Relaxed surfaces of CuVO3 (R-3)

Miller indices refer to the conventional cell with roughly a = 12.9 Å, c = 7.2 Å. A slab's termination, or an adsorbate's site, needn't be the most stable one. Unless it was free, the lattice is the bulk crystal's, which may come from another functional.

A (13-41) slab (24 Cu, 72 O and 24 V atoms), relaxed in r2SCAN:
120
Lattice="8.725 0 0 3.2841 13.4943 0 0 0 25.5627" pbc="T T F"
O 5.151 12.778 7.333
O 8.918 1.616 7.365
O 7.185 6.316 7.471
O 4.448 6.958 7.532
O 6.718 10.214 7.646
Cu 4.857 10.944 7.73
O 5.179 4.095 7.765
V 5.703 5.834 7.998
V 0.456 0.105 8.061
O 2.171 5.352 8.083
O 10.352 7.854 8.085
O 10.862 12.842 8.098
Cu 8.558 7.385 8.189
Cu 6.733 13.486 8.182
O 3.651 9.549 8.29
Cu 11.253 11.05 8.415
V 3.225 7.905 8.501
O 4.805 1.287 8.58
Cu 8.39 2.846 8.607
V 4.382 2.919 8.843
O 2.598 2.861 8.963
V 7.27 10.298 9.179
Cu 6.311 0.235 9.306
V 1.648 4.432 9.275
O 9.057 10.707 9.285
O 8.636 4.484 9.408
O 6.926 12.098 9.645
O 0.925 0.31 9.693
O 7.784 8.499 9.666
O 5.81 5.89 9.75
O 7.239 1.924 10.201
O 3.591 7.24 10.16
O 5.806 9.946 10.21
O 4.692 3.67 10.413
Cu 1.859 1.816 10.524
O 11.433 11.402 10.583
O 2.457 4.99 10.8
Cu 7.328 5.118 10.78
V 4.236 5.566 10.782
V 9.861 11.06 10.933
O 8.99 12.68 10.91
O 9.777 9.153 11.125
O 3.505 0.898 11.267
V 8.224 8.208 11.405
Cu 3.885 12.811 11.377
V 7.166 12.76 11.359
O 8.583 6.578 11.455
Cu 2.682 8.224 11.581
V 7.607 2.135 11.818
O 5.528 11.866 11.796
O 0.734 2.517 11.924
O 6.494 8.364 11.93
Cu 4.519 2.484 11.965
V 5.519 10.034 11.968
O 7.297 3.862 12.253
Cu 10.055 5.554 12.298
O 3.955 9.552 12.337
O 4.717 5.743 12.362
O 8.178 0.421 12.494
O 6.078 1.69 12.785
O 9.754 11.064 12.778
O 7.654 12.333 13.069
O 3.152 3.202 13.226
O 2.391 7.011 13.201
Cu 5.778 7.2 13.264
O 8.536 8.891 13.31
V 1.589 2.72 13.595
O 9.338 4.39 13.633
O 6.373 10.237 13.639
Cu 2.588 10.27 13.598
V 8.225 10.619 13.745
O 1.58 0.888 13.767
Cu 4.425 4.53 13.982
O 7.25 6.176 14.108
V 7.608 4.546 14.158
Cu 6.506 13.437 14.186
V 11.95 13.488 14.204
O 3.602 11.856 14.296
O 6.056 3.601 14.438
V 5.972 1.694 14.63
O 6.843 0.074 14.653
V 2.872 7.188 14.781
Cu 8.504 7.636 14.783
O 4.651 7.764 14.763
O 4.4 1.352 14.98
Cu 5.248 10.938 15.039
O 2.416 9.084 15.149
O 1.301 2.808 15.353
O 3.516 5.514 15.403
O 8.594 10.83 15.362
O 10.022 6.864 15.813
O 0.181 0.656 15.918
O 8.049 4.255 15.897
O 6.182 12.444 15.87
O 7.196 8.27 16.155
O 6.776 2.047 16.278
V 5.46 8.322 16.287
Cu 9.522 12.519 16.257
V 8.562 2.456 16.383
O 4.509 9.893 16.6
V 2.725 9.835 16.719
Cu 7.442 9.908 16.956
O 11.028 11.467 16.983
Cu 4.579 1.704 17.148
V 3.883 4.849 17.062
O 3.456 3.204 17.273
Cu 7.274 5.369 17.374
Cu 3.659 12.762 17.381
O 5.48 4.9 17.477
O 4.936 7.402 17.479
V 6.651 12.649 17.502
O 8.255 13.406 17.465
V 10.13 6.92 17.565
Cu 2.25 1.81 17.833
O 10.654 8.659 17.797
O 9.115 2.54 17.917
O 2.659 5.796 18.03
O 8.647 6.438 18.092
O 6.915 11.137 18.197
O 5.24 13.47 18.229

A (0001) slab (30 Cu, 90 O and 30 V atoms), relaxed in r2SCAN:
150
Lattice="12.7146 0 0 6.3573 11.0111 0 0 0 26.3266" pbc="T T F"
O 7.713 0.731 7.232
O 12.513 2.503 7.182
Cu 14.162 3.302 7.204
O 3.134 3.966 7.232
O 8.225 6.314 7.232
Cu 8.493 8.107 7.204
O 17.005 9.585 7.182
O 8.625 9.934 7.182
Cu 15.488 10.614 7.204
O 5.498 2.518 7.584
O 7.785 3.503 7.584
O 5.789 4.991 7.584
V 7.14 1.962 8.191
V 4.487 3.847 8.191
V 7.445 5.202 8.191
V 12.31 1.924 8.737
V 17.608 9.699 8.737
V 8.226 10.399 8.737
O 11.204 0.506 9.087
O 1.193 1.055 9.087
O 6.674 9.45 9.087
O 6.027 1.159 9.584
O 8.371 2.117 9.605
O 4.005 2.703 9.605
O 8.697 4.64 9.584
Cu 10.568 4.798 9.647
O 4.348 5.212 9.584
O 6.695 6.191 9.605
Cu 15.99 6.754 9.647
Cu 11.585 10.471 9.647
O 11.633 3.133 9.688
O 14.101 4.444 9.734
O 9.512 7.589 9.734
O 16.899 8.508 9.688
O 14.53 9.99 9.734
O 9.612 10.381 9.688
Cu 9.409 0.434 9.773
Cu 2.029 2.646 9.773
Cu 7.634 7.931 9.773
O 11.862 6.154 9.987
O 14.169 7.195 9.987
O 12.114 8.673 9.987
V 13.543 5.63 10.714
V 10.819 7.479 10.714
V 13.782 8.913 10.714
V 5.218 2.147 10.933
V 8.246 3.446 10.933
V 5.607 5.419 10.933
O 6.924 2.324 11.654
Cu 11.585 3.142 11.72
O 4.908 3.853 11.654
O 7.24 4.834 11.654
Cu 16.916 8.462 11.72
Cu 9.643 10.419 11.72
O 9.498 0.369 11.913
O 4.411 1.086 11.947
O 1.928 2.601 11.913
O 9.569 3.277 11.947
O 5.092 6.648 11.947
O 7.646 8.041 11.913
O 12.438 4.848 12.058
O 14.798 5.807 12.089
O 10.345 6.303 12.089
O 15.012 8.347 12.058
O 10.694 8.827 12.058
O 13.001 9.912 12.089
O 12.124 1.336 12.189
O 18.21 9.832 12.189
O 7.809 10.854 12.189
Cu 7.537 0.63 12.367
Cu 3.135 4.169 12.367
Cu 8.4 6.212 12.367
V 10.822 0.214 12.909
V 1.132 1.532 12.909
V 7.118 9.265 12.909
V 11.583 5.809 13.417
V 14.607 7.126 13.417
V 11.954 9.087 13.417
Cu 4.314 1.129 13.96
Cu 9.58 3.172 13.96
Cu 5.178 6.711 13.96
O 13.305 6.005 14.138
O 11.263 7.498 14.138
O 13.576 8.52 14.138
O 2.37 1.037 14.238
O 10.631 1.534 14.238
O 6.071 8.44 14.238
O 12.992 2.493 14.268
O 8.377 9.525 14.268
O 16.775 10.005 14.268
O 7.623 0.692 14.38
O 3.146 4.064 14.38
O 10.786 4.74 14.413
O 8.304 6.255 14.38
O 15.931 6.971 14.413
O 11.426 10.311 14.413
Cu 13.844 4.199 14.607
Cu 9.429 7.933 14.607
Cu 14.871 9.89 14.607
O 5.475 2.507 14.673
O 7.806 3.488 14.673
O 5.791 5.017 14.673
V 7.107 1.922 15.394
V 4.468 3.895 15.394
V 7.496 5.194 15.394
V 11.887 1.71 15.613
V 18.005 9.439 15.613
V 8.253 10.873 15.613
O 11.261 0.146 16.339
O 0.853 1.186 16.339
O 6.958 9.679 16.339
O 11.328 2.897 16.592
O 13.796 4.207 16.639
Cu 10.686 4.695 16.553
Cu 16.02 6.907 16.553
O 9.46 7.971 16.639
O 17.256 8.362 16.592
O 14.887 9.844 16.639
Cu 11.438 10.421 16.553
O 9.56 10.763 16.592
Cu 9.439 0.587 16.68
O 6.019 1.149 16.722
O 8.367 2.129 16.743
Cu 2.146 2.543 16.68
O 4.017 2.701 16.743
O 8.71 4.638 16.722
O 4.343 5.224 16.722
O 6.688 6.182 16.743
Cu 7.487 7.881 16.68
O 11.521 6.286 17.24
O 14.225 6.835 17.24
O 12.398 8.902 17.24
V 13.119 5.417 17.59
V 10.846 7.953 17.59
V 14.179 8.653 17.59
V 5.269 2.139 18.135
V 8.228 3.494 18.135
V 5.575 5.378 18.135
O 6.926 2.35 18.743
O 4.929 3.838 18.743
O 7.216 4.823 18.743
O 4.49 1.027 19.094
O 9.581 3.375 19.094
Cu 11.267 4.039 19.122
O 12.916 4.838 19.144
O 5.002 6.61 19.094
Cu 16.298 7.738 19.122
O 10.446 8.418 19.144
O 14.781 8.766 19.144
Cu 10.579 10.245 19.122
